Relaxed structures: Fm-3m YB12(110) on Pnma YF3(010)

2 cells of YB12(110) on 3 of YF3(010), with [001] along [101]; the film is strained by +4.2% and +0.4% in the plane and −0.5% along its normal. The learned potential PET-MAD placed the film on the substrate, for up to three pairs of terminations. DFT then relaxed up to 6 Å on each side of the interface, with the rest of the substrate held and the rest of the film rigid, and the same atoms of each slab alone.

The interface (96 B, 108 F and 44 Y atoms), relaxed in r2SCAN+rVV10:
248
Lattice="4.3396 6.3697 0 -8.6792 6.3697 0 0 0 44.8" pbc="T T F"
F -0.599 1.006 7.128
F -1.571 4.191 7.128
F 2.769 4.191 7.128
F -4.939 7.376 7.128
F -0.599 7.376 7.128
F -1.571 10.561 7.128
Y -1.828 2.375 8.396
F -3.891 3.318 8.352
F 0.448 3.318 8.352
Y -4.68 5.559 8.395
Y -0.341 5.559 8.395
F -6.954 6.501 8.352
F -2.614 6.501 8.352
F 1.725 6.501 8.352
Y -6.168 8.745 8.396
Y -1.828 8.745 8.396
F -3.891 9.688 8.352
Y -4.68 11.929 8.395
F -0.55 1.052 9.712
F -1.62 4.237 9.714
F 2.72 4.237 9.714
F -4.889 7.422 9.712
F -0.55 7.422 9.712
F -1.62 10.607 9.714
F -2.689 2.14 10.547
F -3.819 5.327 10.547
F 0.52 5.327 10.547
F -7.028 8.51 10.547
F -2.689 8.51 10.547
F -3.819 11.697 10.547
Y 0.273 0.836 11.839
F -0.369 3.051 11.848
Y -2.446 4.021 11.839
Y 1.893 4.021 11.839
F -6.138 6.234 11.848
F -1.799 6.234 11.848
F 2.541 6.234 11.848
Y -4.067 7.206 11.839
Y 0.272 7.206 11.839
F -4.709 9.421 11.848
F -0.369 9.421 11.848
Y -2.447 10.391 11.839
F -2.68 2.127 13.127
F -3.829 5.311 13.127
F 0.511 5.311 13.127
F -7.02 8.496 13.127
F -2.68 8.496 13.127
F -3.829 11.681 13.127
F -0.511 1.058 13.99
F -1.659 4.243 13.99
F 2.68 4.243 13.99
F -4.85 7.428 13.99
F -0.511 7.428 13.99
F -1.659 10.613 13.99
Y -1.898 2.351 15.267
F -3.97 3.319 15.267
F 0.369 3.319 15.267
Y -4.611 5.535 15.267
Y -0.272 5.535 15.267
F -6.879 6.504 15.267
F -2.539 6.504 15.267
F 1.801 6.504 15.267
Y -6.238 8.72 15.267
Y -1.898 8.72 15.267
F -3.97 9.689 15.267
Y -4.611 11.905 15.267
F -0.511 1.058 16.545
F -1.659 4.243 16.545
F 2.68 4.243 16.545
F -4.85 7.428 16.545
F -0.511 7.428 16.545
F -1.659 10.613 16.545
F -2.68 2.127 17.407
F -3.829 5.311 17.407
F 0.511 5.311 17.407
F -7.02 8.496 17.407
F -2.68 8.496 17.407
F -3.829 11.681 17.407
Y 0.272 0.834 18.685
F -0.369 3.051 18.685
Y -2.441 4.019 18.685
Y 1.898 4.019 18.685
F -6.14 6.235 18.685
F -1.801 6.235 18.685
F 2.539 6.235 18.685
Y -4.068 7.204 18.685
Y 0.272 7.204 18.685
F -4.709 9.42 18.685
F -0.369 9.42 18.685
Y -2.441 10.389 18.685
F -2.68 2.127 19.962
F -3.829 5.311 19.962
F 0.511 5.311 19.962
F -7.02 8.496 19.962
F -2.68 8.496 19.962
F -3.829 11.681 19.962
F -0.511 1.058 20.825
F -1.659 4.243 20.825
F 2.68 4.243 20.825
F -4.85 7.428 20.825
F -0.511 7.428 20.825
F -1.659 10.613 20.825
Y -1.896 2.352 22.092
F -3.966 3.331 22.108
F 0.363 3.33 22.066
Y -4.62 5.544 22.117
Y -0.27 5.533 22.084
F -6.863 6.496 22.123
F -2.551 6.515 22.107
F 1.801 6.513 22.074
Y -6.239 8.741 22.099
Y -1.907 8.721 22.101
F -3.945 9.697 22.102
Y -4.605 11.904 22.125
F -0.535 1.048 23.37
F -1.671 4.245 23.371
F 2.769 4.218 23.439
F -0.517 7.445 23.359
F -4.813 7.481 23.389
F -1.669 10.588 23.375
F 0.596 5.334 24.143
F -7.052 8.515 24.139
F -2.679 2.132 24.268
F -3.829 5.331 24.279
F -3.821 11.708 24.32
F -2.663 8.482 24.372
F -0.378 3.078 25.399
F -6.022 6.147 25.376
F -1.768 6.132 25.417
Y 0.256 0.921 25.504
Y -2.414 4.036 25.503
Y 0.241 7.154 25.453
F -0.407 9.459 25.51
Y -2.397 10.409 25.549
Y 1.882 4.043 25.648
F 2.599 6.265 25.565
Y -4.172 7.265 25.551
F -4.509 9.501 25.787
F -6.776 8.341 26.473
F 0.471 5.394 26.611
F -2.926 2.226 26.794
F -3.936 5.431 26.867
F -3.489 11.938 26.889
F -2.302 7.897 26.98
B -3.047 11.243 28.238
B -4.417 6.045 28.3
B 1.399 8.048 28.308
B -0.312 2.649 28.357
B 2.486 4.259 28.437
B -1.916 7.508 28.369
B -1.299 1.114 28.498
B -1.26 4.045 28.468
B -5.562 7.271 28.502
B -1.59 10.44 28.459
B -1.409 5.719 28.928
B -0.14 7.515 28.888
B 1.204 3.356 28.999
B -5.793 8.888 29.036
B -4.473 10.745 29.007
B -5.988 5.673 29.09
B 2.936 5.78 29.126
B -3.053 6.539 29.191
B -1.376 8.895 29.233
B -1.799 2.616 29.255
B 1.401 5.039 29.8
B -2.939 8.23 29.824
B -0.013 6.072 29.899
Y -3.7 4.044 30.028
Y -7.938 7.192 29.999
B -4.358 9.275 29.958
B -1.485 5.647 30.848
B -0.114 7.711 30.787
B -4.412 10.908 30.826
B -1.672 2.504 30.95
B 1.343 3.429 30.851
B -5.883 5.626 30.873
B 2.828 5.635 30.914
B -2.987 6.644 30.901
B -5.824 8.788 30.889
B -1.546 8.797 30.941
B -0.079 2.947 31.705
B -1.483 4.104 31.73
B -4.4 6.151 31.736
B -5.84 7.247 31.732
B 2.753 7.182 31.749
B 1.26 8.201 31.709
B -5.89 10.404 31.735
B -3.023 11.442 31.676
B -1.564 7.224 31.771
B -1.594 10.355 31.757
B -2.969 3.462 32.5
B -0.079 1.356 32.562
B -4.422 4.538 32.561
Y 0.644 5.587 32.581
B -7.322 6.664 32.561
Y -3.702 8.789 32.607
B -0.063 2.954 33.507
B -1.525 4.011 33.505
B -4.402 6.139 33.507
B -5.865 7.196 33.505
B -1.525 7.189 33.489
B 2.804 7.176 33.51
B 1.357 8.253 33.502
B -5.865 10.374 33.489
B -1.536 10.361 33.51
B -2.983 11.438 33.502
B -1.57 5.552 34.322
B 2.825 5.641 34.346
B -0.051 7.775 34.327
B -5.91 8.737 34.322
B -1.514 8.826 34.346
B -4.391 10.96 34.327
B -1.508 2.4 34.391
B 1.329 3.451 34.358
B -5.848 5.585 34.391
B -3.01 6.636 34.358
Y -3.692 3.99 35.102
B 1.313 5.104 35.141
B -0.105 6.159 35.146
Y -8.031 7.175 35.102
B -3.026 8.289 35.141
B -4.445 9.344 35.146
B -1.559 5.599 36.118
B -0.066 7.746 36.12
B -5.898 8.784 36.118
B -4.406 10.931 36.12
B -1.465 2.374 36.155
B 1.373 3.623 36.184
B 2.705 5.538 36.18
B -5.804 5.559 36.155
B -2.967 6.808 36.184
B -1.634 8.723 36.18
B -1.438 7.131 36.924
B -5.777 10.316 36.924
B -0.058 3.098 37.032
B -1.489 4.072 36.987
B -4.397 6.283 37.032
B 2.69 7.127 37.014
B -5.829 7.257 36.987
B 1.326 8.204 37.014
B -1.65 10.311 37.014
B -3.014 11.389 37.014
B -0.147 1.437 37.431
B -4.487 4.622 37.431
B -2.998 3.474 37.49
B -7.338 6.659 37.49
Y 0.572 5.646 37.652
Y -3.768 8.831 37.652

The strained slab of Fm-3m YB12(110) alone (96 B and 8 Y atoms), relaxed in r2SCAN+rVV10:
104
Lattice="4.3396 6.3697 0 -8.6792 6.3697 0 0 0 22.4" pbc="T T F"
B -2.769 2.274 6.542
B -1.757 3.781 6.542
B -7.109 5.459 6.541
B -6.096 6.966 6.542
B -0.174 3.346 6.65
B -4.514 6.531 6.65
B 2.537 7.282 6.699
B -1.803 10.467 6.698
B -1.251 7.076 6.797
B -5.59 10.26 6.796
B 1.371 3.644 7.156
B -1.669 5.482 7.244
B 2.755 5.663 7.173
B -2.968 6.829 7.156
B 0.074 7.996 7.214
B -6.008 8.667 7.244
B -1.585 8.849 7.173
B -4.265 11.181 7.214
B -1.296 2.347 7.477
B -5.636 5.532 7.477
B -0.124 6.243 7.903
B -4.464 9.428 7.903
B 1.282 5.203 8.035
B -3.058 8.388 8.035
Y 0.6 0.911 8.171
Y -3.74 4.096 8.171
B 1.358 3.655 9.047
B -2.982 6.84 9.047
B -0.081 7.864 9.032
B -4.42 11.049 9.032
B 2.71 5.641 9.068
B -1.579 5.67 9.056
B -1.63 8.826 9.068
B -5.919 8.854 9.056
B -1.375 2.379 9.178
B -5.715 5.564 9.178
B -0.006 3.128 9.947
B -1.519 4.102 9.918
B -4.345 6.313 9.947
B -1.484 7.238 9.936
B -5.859 7.287 9.918
B 1.337 8.341 9.905
B -5.824 10.422 9.936
B -3.002 11.526 9.905
B 2.717 7.174 9.954
B -1.623 10.359 9.954
B -0.124 1.469 10.691
B -3.009 3.569 10.729
B -4.463 4.654 10.691
B -7.349 6.754 10.729
Y 0.606 5.701 10.778
Y -3.733 8.886 10.778
B -0.077 3.038 11.707
B -1.54 4.095 11.705
B -4.417 6.223 11.707
B -5.879 7.28 11.705
B -1.539 7.273 11.689
B 2.79 7.261 11.709
B 1.343 8.337 11.701
B -1.55 10.446 11.709
B -5.879 10.458 11.689
B -2.997 11.522 11.701
B -1.584 5.636 12.521
B 2.811 5.725 12.546
B -0.065 7.859 12.527
B -5.924 8.821 12.521
B -1.529 8.91 12.546
B -4.405 11.044 12.527
B -1.523 2.484 12.591
B 1.315 3.535 12.558
B -5.862 5.669 12.591
B -3.024 6.72 12.558
Y -3.706 4.074 13.302
B 1.299 5.188 13.341
B -0.12 6.244 13.346
Y -8.046 7.259 13.302
B -3.041 8.373 13.341
B -4.459 9.429 13.346
B -1.573 5.683 14.317
B -0.081 7.83 14.32
B -5.913 8.868 14.317
B -4.42 11.015 14.32
B -1.479 2.458 14.355
B 1.359 3.707 14.383
B -5.819 5.643 14.355
B 2.691 5.622 14.38
B -2.981 6.892 14.383
B -1.649 8.807 14.38
B -1.452 7.215 15.123
B -5.792 10.4 15.123
B -0.072 3.183 15.232
B -1.504 4.156 15.187
B -4.412 6.367 15.232
B 2.675 7.211 15.214
B -5.843 7.341 15.187
B 1.312 8.288 15.214
B -1.664 10.396 15.214
B -3.028 11.473 15.214
B -0.162 1.521 15.63
B -4.501 4.706 15.63
B -3.013 3.558 15.69
B -7.352 6.743 15.69
Y 0.557 5.73 15.852
Y -3.782 8.915 15.852

The interface (96 B, 108 F and 44 Y atoms), relaxed in r2SCAN+rVV10:
248
Lattice="4.3396 6.3697 0 -8.6792 6.3697 0 0 0 44.8" pbc="T T F"
F -0.599 1.006 6.865
F -1.571 4.191 6.865
F 2.769 4.191 6.865
F -4.939 7.376 6.865
F -0.599 7.376 6.865
F -1.571 10.561 6.865
Y -1.828 2.375 8.133
F -3.891 3.318 8.089
F 0.448 3.318 8.089
Y -4.68 5.559 8.132
Y -0.341 5.559 8.132
F -6.954 6.501 8.089
F -2.614 6.501 8.089
F 1.725 6.501 8.089
Y -6.168 8.745 8.133
Y -1.828 8.745 8.133
F -3.891 9.688 8.089
Y -4.68 11.929 8.132
F -0.55 1.052 9.449
F -4.889 7.422 9.449
F -0.55 7.422 9.449
F -1.62 4.237 9.451
F 2.72 4.237 9.451
F -1.62 10.607 9.451
F -2.689 2.14 10.284
F -3.819 5.327 10.284
F 0.52 5.327 10.284
F -7.028 8.51 10.284
F -2.689 8.51 10.284
F -3.819 11.697 10.284
Y 0.273 0.836 11.576
F -0.369 3.051 11.585
Y -2.446 4.021 11.576
Y 1.893 4.021 11.576
F -6.138 6.234 11.585
F -1.799 6.234 11.585
F 2.541 6.234 11.585
Y -4.067 7.206 11.576
Y 0.272 7.206 11.576
F -4.709 9.421 11.585
F -0.369 9.421 11.585
Y -2.447 10.391 11.576
F -2.68 2.127 12.864
F -3.829 5.311 12.864
F 0.511 5.311 12.864
F -7.02 8.496 12.864
F -2.68 8.496 12.864
F -3.829 11.681 12.864
F -0.511 1.058 13.727
F -1.659 4.243 13.727
F 2.68 4.243 13.727
F -4.85 7.428 13.727
F -0.511 7.428 13.727
F -1.659 10.613 13.727
Y -1.898 2.351 15.004
F -3.97 3.319 15.004
F 0.369 3.319 15.004
Y -4.611 5.535 15.004
Y -0.272 5.535 15.004
F -6.879 6.504 15.004
F -2.539 6.504 15.004
F 1.801 6.504 15.004
Y -6.238 8.72 15.004
Y -1.898 8.72 15.004
F -3.97 9.689 15.004
Y -4.611 11.905 15.004
F -0.511 1.058 16.282
F -1.659 4.243 16.282
F 2.68 4.243 16.282
F -4.85 7.428 16.282
F -0.511 7.428 16.282
F -1.659 10.613 16.282
F -2.68 2.127 17.144
F -3.829 5.311 17.144
F 0.511 5.311 17.144
F -7.02 8.496 17.144
F -2.68 8.496 17.144
F -3.829 11.681 17.144
Y 0.272 0.834 18.422
F -0.369 3.051 18.422
Y -2.441 4.019 18.422
Y 1.898 4.019 18.422
F -6.14 6.235 18.422
F -1.801 6.235 18.422
F 2.539 6.235 18.422
Y -4.068 7.204 18.422
Y 0.272 7.204 18.422
F -4.709 9.42 18.422
F -0.369 9.42 18.422
Y -2.441 10.389 18.422
F -2.68 2.127 19.699
F -3.829 5.311 19.699
F 0.511 5.311 19.699
F -7.02 8.496 19.699
F -2.68 8.496 19.699
F -3.829 11.681 19.699
F -0.511 1.058 20.562
F -1.659 4.243 20.562
F 2.68 4.243 20.562
F -4.85 7.428 20.562
F -0.511 7.428 20.562
F -1.659 10.613 20.562
F -3.95 3.322 21.833
F 0.366 3.315 21.805
Y -4.588 5.544 21.849
Y -0.267 5.499 21.839
F -6.89 6.521 21.848
F -2.526 6.478 21.811
F 1.786 6.52 21.827
Y -6.229 8.731 21.848
Y -1.906 8.693 21.778
Y -4.641 11.939 21.838
Y -1.902 2.366 21.897
F -3.967 9.701 21.877
F -1.645 10.567 23.026
F 2.657 4.282 23.129
F -4.855 7.433 23.146
F -0.515 7.413 23.051
F -0.587 1.043 23.211
F -1.59 4.208 23.218
F -7.137 8.575 23.899
F -3.817 11.726 23.938
F -3.787 5.303 23.972
F 0.577 5.394 24.023
F -2.627 8.344 23.967
F -2.758 2.141 24.057
Y -2.496 10.338 25.019
F -6.146 6.223 25.095
F -4.69 9.472 25.131
Y 0.022 7.252 25.187
Y 0.444 0.822 25.344
Y 1.894 4.031 25.312
F -0.446 9.437 25.3
F -1.881 6.162 25.436
Y -4.131 7.158 25.355
F -0.391 3.037 25.49
Y -2.541 3.93 25.525
F 2.959 6.007 25.627
F -6.717 8.449 26.292
F -4.074 5.253 26.435
F 0.687 5.631 26.52
F 1.478 8.199 26.542
F -2.748 8.656 26.491
F -3.336 11.37 26.673
Y 1.618 6.694 28.423
Y -2.83 9.871 28.488
B -2.819 5.825 28.671
B 0.8 2.545 28.768
B -1.971 4.444 28.752
B -6.352 7.675 28.777
B -2.1 2.82 29.185
B 0.886 4.149 29.21
B -6.489 6.07 29.211
B -3.503 7.202 29.234
B -0.793 8.406 29.246
B -0.664 1.823 29.268
B -0.471 5.246 29.292
B -4.871 8.354 29.265
B -5.042 11.514 29.279
B -5.203 5.098 29.578
B -0.682 3.564 30.022
B -0.476 6.864 30.041
B 0.756 8.657 30.029
B 2.255 4.626 30.141
B -4.891 9.956 30.107
B -3.57 11.888 30.091
B 3.682 6.672 30.151
B -5.059 6.751 30.163
B -2.104 7.731 30.167
B -0.608 9.889 30.162
Y -2.876 5.139 31.127
B 2.25 6.176 31.13
B 0.855 7.242 31.145
Y -7.138 8.305 31.117
B -2.085 9.357 31.075
B -3.496 10.403 31.123
B -0.678 3.556 31.826
B 2.201 4.561 31.933
B -0.688 6.694 31.887
B -5.022 6.753 31.902
B 3.724 6.76 31.949
B -2.141 7.74 31.934
B 0.818 8.885 31.89
B -5.006 9.886 31.931
B -3.522 12.038 31.914
B -0.627 9.934 31.969
B -2.127 3.027 32.726
B -0.673 5.147 32.722
B -0.649 1.953 32.756
B 0.79 4.059 32.752
B -5 5.128 32.785
B -6.475 6.188 32.754
B -3.541 7.264 32.783
B -0.673 8.318 32.819
B -4.996 8.355 32.764
B -5.02 11.524 32.823
B 0.815 2.469 33.671
B -2.104 4.592 33.673
B -3.525 5.654 33.671
Y 1.526 6.716 33.672
B -6.444 7.777 33.673
Y -2.814 9.9 33.672
B -2.155 2.954 34.533
B -0.606 5.19 34.524
B -6.494 6.139 34.533
B -4.946 8.375 34.524
B -0.647 1.943 34.552
B 0.807 4.052 34.557
B -4.986 5.128 34.552
B -3.533 7.237 34.557
B -0.69 8.345 34.563
B -5.029 11.53 34.563
B -0.762 3.62 35.322
B -5.102 6.805 35.322
B 2.223 4.499 35.415
B -0.607 6.706 35.4
B 3.764 6.781 35.401
B -2.116 7.684 35.415
B 0.817 8.813 35.434
B -4.947 9.891 35.4
B -0.576 9.966 35.401
B -3.522 11.998 35.434
Y -2.804 5.142 36.228
Y -7.143 8.327 36.228
B 0.886 7.175 36.277
B -3.454 10.36 36.277
B 2.306 6.124 36.413
B -2.034 9.309 36.413
B -0.895 3.682 37.065
B -5.235 6.867 37.065
B -0.522 0.521 37.203
B -4.861 3.706 37.203
B 2.082 4.424 37.25
B -0.486 6.822 37.311
B -2.258 7.609 37.25
B 0.727 8.579 37.338
B -4.826 10.007 37.311
B -3.613 11.764 37.338
B -0.293 5.178 37.747
B 3.34 5.37 37.732
B -4.633 8.363 37.747
B -0.999 8.555 37.732
B -2.055 2.595 37.757
B -6.395 5.779 37.757
B -0.428 2.229 37.905
B 0.589 3.741 37.92
B -4.768 5.414 37.905
B -3.751 6.926 37.92

The strained slab of Fm-3m YB12(110) alone (96 B and 8 Y atoms), relaxed in r2SCAN+rVV10:
104
Lattice="4.3396 6.3697 0 -8.6792 6.3697 0 0 0 22.4" pbc="T T F"
Y 1.55 6.706 6.511
Y -2.785 9.894 6.51
B -0.05 2.839 6.612
B -1.182 4.203 6.621
B -4.388 6.022 6.606
B -5.52 7.387 6.628
B -1.885 2.794 7.204
B 0.647 4.247 7.206
B -6.228 5.979 7.208
B -3.694 7.431 7.204
B -0.627 8.306 7.154
B -4.966 11.49 7.151
B -0.607 5.459 7.343
B -4.945 8.65 7.336
B -0.627 1.591 7.351
B -4.965 4.781 7.357
B 2.23 4.698 7.968
B -2.112 7.882 7.968
B 0.862 8.71 7.957
B -3.478 11.894 7.958
B -0.615 3.507 8.209
B 3.786 6.579 8.187
B -4.952 6.677 8.21
B -0.677 6.842 8.176
B -0.551 9.766 8.189
B -5.015 10.028 8.174
Y -2.784 5.11 8.836
Y -7.123 8.294 8.833
B 2.228 6.161 9.027
B 0.875 7.251 9.031
B -2.111 9.345 9.026
B -3.464 10.436 9.031
B 2.257 4.516 9.811
B -2.082 7.701 9.811
B 0.832 8.895 9.805
B -3.507 12.08 9.805
B -0.627 3.52 9.871
B -4.964 6.702 9.871
B -0.579 6.699 9.928
B 3.68 6.717 9.934
B -4.92 9.882 9.926
B -0.661 9.901 9.935
B -0.653 1.908 10.72
B -2.125 3.008 10.68
B 0.872 4.023 10.695
B -4.994 5.091 10.721
B -0.593 5.139 10.7
B -6.464 6.194 10.679
B -3.468 7.209 10.696
B -4.934 8.323 10.699
B -0.63 8.3 10.779
B -4.97 11.485 10.778
B 0.852 2.444 11.603
B -2.067 4.567 11.605
B -3.488 5.629 11.603
Y 1.562 6.69 11.604
B -6.407 7.752 11.605
Y -2.778 9.875 11.604
B -0.61 1.918 12.484
B -2.118 2.929 12.465
B 0.843 4.026 12.489
B -4.95 5.103 12.484
B -0.569 5.164 12.456
B -6.458 6.114 12.465
B -3.496 7.211 12.489
B -4.909 8.349 12.456
B -0.653 8.32 12.495
B -4.993 11.505 12.495
B -0.725 3.595 13.254
B 2.26 4.474 13.347
B -0.57 6.68 13.332
B -5.065 6.779 13.254
B 3.8 6.756 13.333
B -2.08 7.659 13.347
B -4.91 9.865 13.332
B -0.539 9.94 13.333
B 0.854 8.788 13.366
B -3.486 11.973 13.366
Y -2.767 5.117 14.16
B 0.922 7.15 14.209
Y -7.107 8.302 14.16
B -3.417 10.335 14.209
B 2.342 6.098 14.345
B -1.997 9.283 14.345
B -0.859 3.657 14.997
B -5.198 6.842 14.997
B -0.485 0.496 15.135
B -4.825 3.681 15.135
B 2.118 4.399 15.182
B -0.449 6.797 15.243
B -2.221 7.584 15.182
B -4.789 9.982 15.243
B 0.763 8.554 15.27
B -3.576 11.739 15.27
B -2.019 2.569 15.689
B -0.257 5.153 15.679
B 3.377 5.345 15.664
B -6.358 5.754 15.689
B -4.597 8.338 15.679
B -0.963 8.53 15.664
B -0.392 2.204 15.837
B -4.731 5.388 15.837
B 0.625 3.716 15.852
B -3.714 6.901 15.852

The interface (96 B, 108 F and 44 Y atoms), relaxed in r2SCAN+rVV10:
248
Lattice="4.3396 6.3697 0 -8.6792 6.3697 0 0 0 46.08" pbc="T T F"
F -0.599 1.006 7.055
F -1.571 4.191 7.055
F 2.769 4.191 7.055
F -4.939 7.376 7.055
F -0.599 7.376 7.055
F -1.571 10.561 7.055
Y -1.828 2.375 8.324
F -3.891 3.318 8.28
F 0.448 3.318 8.28
Y -4.68 5.559 8.323
Y -0.341 5.559 8.323
F -6.954 6.501 8.28
F -2.614 6.501 8.28
F 1.725 6.501 8.28
Y -6.168 8.745 8.324
Y -1.828 8.745 8.324
F -3.891 9.688 8.28
Y -4.68 11.929 8.323
F -0.55 1.052 9.64
F -1.62 4.237 9.642
F 2.72 4.237 9.642
F -4.889 7.422 9.64
F -0.55 7.422 9.64
F -1.62 10.607 9.642
F -2.689 2.14 10.475
F -3.819 5.327 10.475
F 0.52 5.327 10.475
F -7.028 8.51 10.475
F -2.689 8.51 10.475
F -3.819 11.697 10.475
Y 0.273 0.836 11.767
F -0.369 3.051 11.776
Y -2.446 4.021 11.767
Y 1.893 4.021 11.767
F -6.138 6.234 11.776
F -1.799 6.234 11.776
F 2.541 6.234 11.776
Y -4.067 7.206 11.767
Y 0.272 7.206 11.767
F -4.709 9.421 11.776
F -0.369 9.421 11.776
Y -2.447 10.391 11.767
F -2.68 2.127 13.055
F -3.829 5.311 13.055
F 0.511 5.311 13.055
F -7.02 8.496 13.055
F -2.68 8.496 13.055
F -3.829 11.681 13.055
F -0.511 1.058 13.917
F -1.659 4.243 13.917
F 2.68 4.243 13.917
F -4.85 7.428 13.917
F -0.511 7.428 13.917
F -1.659 10.613 13.917
Y -1.898 2.351 15.195
F -3.97 3.319 15.195
F 0.369 3.319 15.195
Y -4.611 5.535 15.195
Y -0.272 5.535 15.195
F -6.879 6.504 15.195
F -2.539 6.504 15.195
F 1.801 6.504 15.195
Y -6.238 8.72 15.195
Y -1.898 8.72 15.195
F -3.97 9.689 15.195
Y -4.611 11.905 15.195
F -0.511 1.058 16.473
F -1.659 4.243 16.473
F 2.68 4.243 16.473
F -4.85 7.428 16.473
F -0.511 7.428 16.473
F -1.659 10.613 16.473
F -2.68 2.127 17.335
F -3.829 5.311 17.335
F 0.511 5.311 17.335
F -7.02 8.496 17.335
F -2.68 8.496 17.335
F -3.829 11.681 17.335
Y 0.272 0.834 18.612
F -0.369 3.051 18.612
Y -2.441 4.019 18.612
Y 1.898 4.019 18.612
F -6.14 6.235 18.612
F -1.801 6.235 18.612
F 2.539 6.235 18.612
Y -4.068 7.204 18.612
Y 0.272 7.204 18.612
F -4.709 9.42 18.612
F -0.369 9.42 18.612
Y -2.441 10.389 18.612
F -2.68 2.127 19.89
F -3.829 5.311 19.89
F 0.511 5.311 19.89
F -7.02 8.496 19.89
F -2.68 8.496 19.89
F -3.829 11.681 19.89
F -0.511 1.058 20.753
F -1.659 4.243 20.753
F 2.68 4.243 20.753
F -4.85 7.428 20.753
F -0.511 7.428 20.753
F -1.659 10.613 20.753
F -3.96 3.326 22.015
F 0.38 3.314 22.024
Y -4.609 5.523 22.047
Y -0.286 5.514 22.011
F -6.865 6.515 22.014
F -2.55 6.495 22.049
Y -6.236 8.718 22.04
Y -1.898 8.725 22.008
F -3.964 9.682 22.015
Y -4.606 11.921 22.018
Y -1.896 2.357 22.067
F 1.806 6.513 22.05
F -0.476 1.086 23.326
F -1.657 4.227 23.343
F 2.729 4.229 23.3
F -4.866 7.4 23.317
F -0.49 7.422 23.253
F -1.623 10.576 23.332
F 0.567 5.251 24.094
F -2.672 8.483 24.132
F -3.745 11.703 24.066
F -2.739 2.173 24.219
F -3.85 5.271 24.28
F -7.038 8.564 24.286
F -1.714 6.167 25.305
F 2.571 6.334 25.325
Y 0.243 7.115 25.333
Y -4.027 7.199 25.437
F -4.766 9.308 25.429
Y 0.314 0.814 25.495
F -0.537 2.902 25.549
Y 2.025 4.141 25.452
F -6.165 6.265 25.477
Y -2.471 10.34 25.476
Y -2.457 3.998 25.612
F -0.345 9.456 25.586
F -4.1 11.522 26.424
F 0.593 5.353 26.625
F -2.717 8.479 26.644
F 1.488 8.148 26.806
F -3.402 5.696 26.919
F 1.59 2.651 27.017
B -5.706 5.705 28.154
B 1.59 8.318 28.355
B -5.541 4.13 28.549
B -1.256 2.814 28.61
B -2.508 3.673 28.563
B -4.156 3.167 28.725
B -2.813 11.507 28.671
B -1.087 1.091 28.762
B -8.395 6.428 28.84
B -6.605 6.809 28.787
Y 1.096 2.757 29.286
Y -3.499 5.812 29.396
B 1.705 6.884 29.468
B 0.208 7.955 29.481
B -4.182 11.142 29.479
B -2.641 9.98 29.581
B -1.403 3.974 30.193
B 1.611 5.297 30.235
B -1.298 7.38 30.214
B -2.778 8.382 30.225
B -5.59 10.655 30.326
B -5.468 4.254 30.414
B -5.934 7.42 30.409
B -1.206 1.011 30.537
B -4.16 3.114 30.517
B -4.209 12.565 30.644
B 0.162 4.684 31.046
B -1.341 5.738 31.038
B -4.217 7.819 31.108
B -5.611 9.025 31.149
B -5.515 5.828 31.191
B -1.278 2.544 31.277
B -2.754 3.611 31.31
B -1.382 9.007 31.251
B 2.948 5.806 31.358
B -7.106 6.63 31.462
B 0.212 3.113 32.02
Y 0.849 7.335 32.013
B -7.061 8.396 31.974
B -2.74 5.256 32.105
B -4.132 6.326 32.13
Y -3.502 10.499 32.096
B -1.248 5.782 32.917
B -5.614 8.972 32.949
B -1.271 2.63 33.025
B -2.75 3.683 33.048
B 0.168 4.683 32.956
B -5.698 5.803 32.958
B 2.997 5.816 33.025
B -4.176 7.89 32.993
B -1.349 9.01 32.975
B -7.103 6.922 33.125
B -1.311 7.367 33.798
B -5.651 10.552 33.798
B -1.287 1.059 33.867
B -4.171 3.186 33.88
B -5.626 4.243 33.867
B -1.31 4.197 33.892
B 1.569 5.221 33.884
B -8.51 6.371 33.88
B -5.65 7.382 33.892
B -2.77 8.406 33.884
Y 0.852 2.598 34.695
Y -3.487 5.783 34.695
B 1.554 6.878 34.653
B 0.146 7.929 34.651
B -2.785 10.063 34.653
B -4.193 11.114 34.651
B -1.306 4.239 35.637
B -5.645 7.424 35.637
B -1.341 7.45 35.554
B -5.681 10.635 35.554
B 1.567 5.401 35.664
B 2.975 7.334 35.679
B -2.773 8.586 35.664
B 0.142 9.433 35.683
B -1.364 10.518 35.679
B -4.198 12.618 35.683
B -1.305 5.916 36.347
B -5.645 9.101 36.347
B -1.382 2.548 36.485
B -2.774 3.555 36.52
B 0.112 4.923 36.517
B -5.722 5.733 36.485
B -7.114 6.739 36.52
B -4.227 8.108 36.517
B 3.047 5.782 36.565
B -1.293 8.967 36.565
B 0.123 3.12 37.128
B -2.698 5.177 37.07
B -4.217 6.305 37.128
B -7.038 8.362 37.07
Y 0.868 7.32 37.365
Y -3.471 10.505 37.365
B -1.134 5.547 38.072
B -5.474 8.732 38.072
B 2.895 5.408 38.212
B -1.444 8.593 38.212
B 0.042 4.409 38.294
B -4.298 7.594 38.294
B -1.332 7.075 38.659
B -5.672 10.26 38.659
B 1.556 4.671 38.757
B -2.783 7.856 38.757
